Relaxed crystal structures

InSiI5 (Cmme), relaxed in r2SCAN+rVV10:
{"group": "Cmme", "cell": {"a": 8.424, "b": 8.598, "c": 17.8}, "sites": [["In", "4g", 0, 0.25, 0.0746], ["Si", "4g", 0, 0.25, 0.6939], ["I", "4a", 0.25, 0, 0], ["I", "8m", 0, 0.0201, 0.7755], ["I", "8n", 0.2339, 0.25, 0.613]]}

InSiI5 (P-1), relaxed in r2SCAN+rVV10:
{"group": "P-1", "cell": {"a": 7.867, "b": 9.907, "c": 8.007, "alpha": 86.19, "beta": 105.96, "gamma": 91.25}, "sites": [["In", "2i", 1.0621, 0.067, 0.7577], ["Si", "2i", 0.2176, 0.299, 0.8131], ["I", "2i", 0.8338, 0.1529, 0.0076], ["I", "2i", -0.0084, 0.4749, 0.7482], ["I", "2i", 0.425, 0.3474, 0.6363], ["I", "2i", 0.3816, 0.2919, 0.1228], ["I", "2i", 0.7479, 0.0462, 0.4926]]}

InSiI5 (P21/m), relaxed in r2SCAN+rVV10:
{"group": "P2_1/m", "cell": {"a": 18.687, "b": 4.194, "c": 7.233, "beta": 93.63}, "sites": [["In", "2e", 0.1477, 0.25, 1.1045], ["Si", "2e", 0.5091, 0.25, 0.0818], ["I", "2e", 1.0231, 0.25, 0.2606], ["I", "2e", 0.1698, 0.25, 0.7437], ["I", "2e", 0.7663, 0.25, 0.7286], ["I", "2e", 0.635, 0.25, 0.2031], ["I", "2e", 0.4244, 0.25, 0.3274]]}

InI3 (Pmmn), relaxed in r2SCAN+rVV10:
{"group": "Pmmn", "origin": 2, "cell": {"a": 13.028, "b": 4.31, "c": 6.156}, "sites": [["In", "2a", 0.25, 0.25, 0.9519], ["I", "2b", 0.25, 0.75, 0.2557], ["I", "4f", 0.4251, 0.25, 0.727]]}

InSiI5 (P1), relaxed in r2SCAN+rVV10:
{"group": "P1", "cell": {"a": 7.154, "b": 7.171, "c": 11.937, "alpha": 86.12, "beta": 93.66, "gamma": 77.23}, "sites": [["In", "1a", 0.6136, 0.3182, 0.4773], ["In", "1a", 0.1411, 0.7978, 0.4857], ["Si", "1a", 0.9592, 0.0565, 0.072], ["Si", "1a", -0.0355, 0.9084, 0.9034], ["I", "1a", 0.5814, 0.9437, 0.496], ["I", "1a", 0.9824, 0.3376, 0.4371], ["I", "1a", 0.4705, 0.469, 0.6669], ["I", "1a", 0.3956, 0.5417, 0.2992], ["I", "1a", 0.2826, 0.0835, 0.1328], ["I", "1a", 0.6365, 0.8825, 0.8542], ["I", "1a", 0.8422, 0.8496, 0.2107], ["I", "1a", 0.0724, 0.104, 0.7548], ["I", "1a", 0.7349, 0.3674, 0.0397], ["I", "1a", 0.1883, 0.5959, 0.9382]]}

InI2 (Pnna), relaxed in r2SCAN+rVV10:
{"group": "Pnna", "cell": {"a": 8.396, "b": 10.852, "c": 11.12}, "sites": [["In", "4c", 0.25, 0, 0.1769], ["In", "4d", 0.6558, 0.25, 0.25], ["I", "8e", 0.3451, 0.1969, 0.0414], ["I", "8e", -0.01, 0.0484, 0.3184]]}

InSiI5 (C2/c), relaxed in r2SCAN+rVV10:
{"group": "C2/c", "cell": {"a": 11.124, "b": 9.209, "c": 22.91, "beta": 89.88}, "sites": [["In", "4e", 0, 0.5707, 0.25], ["In", "4e", 0, 0.1, 0.25], ["Si", "8f", 0.0264, 0.9443, 0.0439], ["I", "8f", 0.1974, 0.7441, 0.2348], ["I", "8f", 1, 0.3859, 0.1563], ["I", "8f", 0.2033, 0.0667, 0.0827], ["I", "8f", 0.8552, 0.9697, 0.1106], ["I", "8f", 0.0676, 0.689, 0.0242]]}

InSiI5 (P2/c), relaxed in r2SCAN+rVV10:
{"group": "P2/c", "cell": {"a": 15.042, "b": 12.471, "c": 7.323, "beta": 93.73}, "sites": [["In", "2e", 0, 0.0821, 0.75], ["In", "2e", 0, 0.4189, 0.75], ["I", "4g", 0.1141, 0.7489, 0.1133], ["I", "4g", 0.1127, 0.9207, 0.5892], ["I", "4g", 0.1136, 0.5789, 0.5923], ["Si", "4g", 0.5145, 0.0762, 0.0911], ["I", "4g", 0.6726, 0.1124, 0.0581], ["I", "4g", 0.4199, 0.2232, 0.9686]]}

InSiI5 (C2/c), relaxed in r2SCAN+rVV10:
{"group": "C2/c", "cell": {"a": 14.414, "b": 23.153, "c": 7.292, "beta": 102.47}, "sites": [["In", "4e", 0, 0.3252, 0.25], ["In", "4e", 0, 0.327, 0.75], ["I", "8f", 0.8384, 0.3198, 0.9339], ["I", "8f", 0.0968, 0.2456, 0.0384], ["I", "8f", 0.0738, 0.4159, 0.0333], ["Si", "8f", 0.0148, 0.0412, 0.0947], ["I", "8f", 0.1828, 0.0616, 0.1078], ["I", "8f", 0.9076, 0.1172, 0.9376]]}

InSiI5 (C2/c), relaxed in r2SCAN+rVV10:
{"group": "C2/c", "cell": {"a": 16.982, "b": 23.638, "c": 7.254, "beta": 119.31}, "sites": [["In", "4e", 0, 0.0433, 0.75], ["In", "4e", 0, 0.2142, 0.75], ["I", "8f", 0.1161, 0.042, 0.1998], ["I", "8f", 0.1113, 0.1332, 0.7006], ["I", "8f", 0.114, 0.2622, 0.1201], ["Si", "8f", 0.0128, 0.5409, 0.6022], ["I", "8f", 0.1726, 0.5611, 0.7296], ["I", "8f", 0.9117, 0.6153, 0.3729]]}

InSiI5 (P21/m), relaxed in r2SCAN+rVV10:
{"group": "P2_1/m", "cell": {"a": 7.227, "b": 22.951, "c": 7.28, "beta": 99.86}, "sites": [["In", "2e", 0.5574, 0.25, 0.5513], ["In", "2e", 0.0886, 0.25, 0.0878], ["I", "2e", 0.9334, 0.25, 0.5379], ["I", "2e", 0.5197, 0.25, 0.9183], ["I", "4f", 0.3788, 0.1565, 0.367], ["Si", "4f", 0.9601, 0.0443, 0.9246], ["I", "4f", 0.2412, 0.0894, 0.8452], ["I", "4f", 0.8191, 0.1055, 0.1387], ["I", "4f", 0.736, 0.0244, 0.6406]]}

InSiI5 (P21/m), relaxed in r2SCAN:
{"group": "P2_1/m", "cell": {"a": 19.413, "b": 4.242, "c": 7.519, "beta": 92.98}, "sites": [["In", "2e", 0.1503, 0.25, 0.1139], ["Si", "2e", 0.5085, 0.25, 0.0784], ["I", "2e", 0.0294, 0.25, 0.2625], ["I", "2e", 0.1689, 0.25, 0.7648], ["I", "2e", 0.7672, 0.25, 0.7288], ["I", "2e", 0.6292, 0.25, 0.1956], ["I", "2e", 0.4272, 0.25, 0.3178]]}

InSiI5 (C2/c), relaxed in r2SCAN+rVV10:
{"group": "C2/c", "cell": {"a": 11.05, "b": 9.417, "c": 22.551, "beta": 91.41}, "sites": [["In", "4e", 0, 0.1248, 0.25], ["In", "4e", 0, 0.6546, 0.25], ["Si", "8f", 0.0017, 0.4096, 0.9647], ["I", "8f", 0.0048, 0.0581, 0.8448], ["I", "8f", 0.0642, 0.1946, 0.0169], ["I", "8f", 0.1474, 0.4798, 0.8898], ["I", "8f", 0.1971, 0.2973, 0.2385], ["I", "8f", 0.1999, 0.3909, 0.5812]]}
